Relaxed surfaces of TaSb8Cs3 (C2)

Miller indices refer to the conventional cell with roughly a = 18.1 Å, b = 10.7 Å, c = 8.5 Å, beta = 135.4°. A slab's termination, or an adsorbate's site, needn't be the most stable one. Unless it was free, the lattice is the bulk crystal's, which may come from another functional.

A (100) slab (6 Cs, 16 Sb and 2 Ta atoms), relaxed in r2SCAN with the first 8 atoms held:
24
Lattice="8.4914 0 0 0 10.5632 0 0 0 28.9635" pbc="T T F"
Sb 1.9 1.055 12.279
Sb 4.272 2.514 12.669
Sb 3.178 9.536 13.682
Cs 7.21 0.404 14.35
Cs 3.714 5.686 14.613
Sb 7.746 4.255 15.282
Sb 6.652 7.795 16.295
Sb 0.533 6.337 16.685
Cs 1.479 10.252 8.468
Sb 5.666 9.42 8.914
Sb 4.476 2.511 9.852
Sb 6.847 1.041 10.243
Ta 4.397 10.551 11.286
Cs 7.955 4.649 11.369
Sb 3.036 7.964 11.359
Sb 5.856 8.085 11.395
Sb 7.887 2.683 17.604
Sb 5.068 2.803 17.568
Cs 2.969 9.93 17.595
Ta 6.527 5.269 17.677
Sb 4.077 6.323 18.721
Sb 6.448 7.793 19.112
Sb 5.258 4.138 20.049
Cs 0.953 4.971 20.496

A (100) slab (6 Cs, 16 Sb and 2 Ta atoms), relaxed in r2SCAN with the first 8 atoms held:
24
Lattice="8.4914 0 0 0 10.5632 0 0 0 29.4905" pbc="T T F"
Sb 8.206 6.337 12.542
Sb 2.087 7.795 12.932
Sb 0.993 4.255 13.945
Cs 5.025 5.686 14.613
Cs 1.529 0.404 14.877
Sb 5.561 9.536 15.545
Sb 4.467 2.514 16.558
Sb 6.84 1.055 16.948
Cs 1.901 0.691 8.645
Sb 3.332 4.174 9.115
Sb 2.296 7.745 10.109
Sb 4.671 6.242 10.432
Sb 3.562 2.721 11.545
Ta 2.165 5.257 11.514
Sb 0.716 2.753 11.6
Cs 5.883 9.748 11.752
Cs 0.671 4.466 17.739
Sb 2.992 8.003 17.945
Sb 5.838 8.035 17.89
Ta 4.39 10.539 17.976
Sb 1.883 0.961 19.059
Sb 4.259 2.463 19.381
Sb 3.223 9.456 20.376
Cs 4.653 5.972 20.846

A (20-1) slab (12 Cs, 32 Sb and 4 Ta atoms), relaxed in r2SCAN with the first 22 atoms held:
48
Lattice="8.5982 0 0 -4.379 16.6709 0 0 0 32.4583" pbc="T T F"
Sb 5.917 1.098 12.753
Sb -0.572 9.434 12.753
Sb 1.157 4.395 13.558
Sb 3.267 12.73 13.558
Cs 5.279 4.622 13.907
Cs -1.209 12.957 13.907
Sb 2.082 7.012 14.114
Sb 4.191 15.348 14.114
Sb -0.57 7.587 14.873
Sb 1.54 15.922 14.873
Cs 2.488 1.172 16.229
Cs 4.598 9.508 16.229
Sb 5.618 5.711 17.585
Sb -0.87 14.046 17.585
Sb 5.524 2.999 18.344
Sb -0.964 11.334 18.344
Cs 0.569 7.648 18.551
Cs 2.679 15.984 18.551
Sb -0.309 3.253 18.901
Sb 1.8 11.589 18.901
Sb 3.828 6.166 19.706
Sb -2.66 14.501 19.706
Cs -1.825 11.06 9.251
Sb -0.765 7.312 9.469
Sb 1.3 15.701 9.485
Sb -0.881 4.649 10.321
Sb 1.267 13.011 10.289
Cs 0.64 1.029 10.374
Cs 2.673 9.273 10.616
Sb 1.879 4.933 10.883
Sb 4.01 13.284 10.886
Sb 6.026 7.839 11.575
Sb -0.469 16.148 11.624
Ta -0.03 6.649 12.197
Ta 2.084 14.992 12.197
Ta 6.4 4.962 20.256
Ta -0.106 13.289 20.263
Sb 5.904 7.711 20.808
Sb -0.63 16.062 20.891
Sb 7.592 2.705 21.587
Sb 1.075 10.991 21.561
Cs 3.179 3.096 21.964
Cs 5.213 11.15 22.044
Sb -0.059 5.315 22.149
Sb 2.026 13.577 22.152
Sb 5.927 5.91 22.968
Sb -0.582 14.168 22.989
Cs -3.962 16.159 23.184

A (11-1) slab (6 Cs, 16 Sb and 2 Ta atoms), relaxed in r2SCAN with the first 8 atoms held:
24
Lattice="8.5982 0 0 -0.048 10.4369 0 0 0 28.5905" pbc="T T F"
Sb -0.028 6.816 12.271
Sb 5.919 7.766 12.312
Sb 7.646 4.717 13.932
Cs 3.17 5.131 13.98
Cs 7.106 0.202 14.61
Sb 3.509 8.659 15.487
Sb 3.807 1.995 15.958
Sb 1.767 0.146 16.489
Cs 0.517 5.089 8.39
Sb 5.526 3.454 9.108
Sb 5.873 7.344 9.531
Sb 3.853 5.481 10.106
Ta 6.411 5.122 11.34
Sb 5.508 2.436 11.723
Sb 8.286 2.949 11.821
Cs 2.633 10.069 11.956
Cs 0.421 4.652 17.69
Ta 4.348 10.232 17.709
Sb 3.559 7.449 18.029
Sb 6.296 8.124 18.04
Sb 6.547 1.509 18.574
Sb 3.897 2.44 18.75
Sb 5.691 9.807 20.233
Cs 1.111 9.963 20.301

A (110) slab (6 Cs, 16 Sb and 2 Ta atoms), relaxed in r2SCAN with the first 7 atoms held:
24
Lattice="8.4914 0 0 2.1848 8.316 0 0 0 30.4779" pbc="T T F"
Cs 5.025 4.243 13.448
Sb 5.787 8.305 13.741
Sb 0.768 0.019 13.766
Sb 0.993 2.818 14.129
Cs 8.615 6.186 16.349
Sb 4.467 3.73 17.133
Cs 1.529 1.092 17.695
Sb 2.217 1.984 8.837
Cs 5.997 4.391 8.769
Cs 9.932 7.738 10.052
Sb 4.567 1.319 10.224
Sb 2.105 4.167 10.597
Sb 5.475 7.307 11.111
Sb 8.217 3.056 11.622
Ta 2.161 1.553 11.758
Sb 6.867 3.055 18.43
Sb 5.561 0.607 18.979
Sb 4.268 5.842 18.998
Sb 1.896 4.547 19.797
Ta 4.37 3.077 19.886
Sb 2.94 1.34 21.664
Sb 5.766 1.323 21.698
Cs 7.225 5.636 21.931
Sb 3.121 4.081 22.292
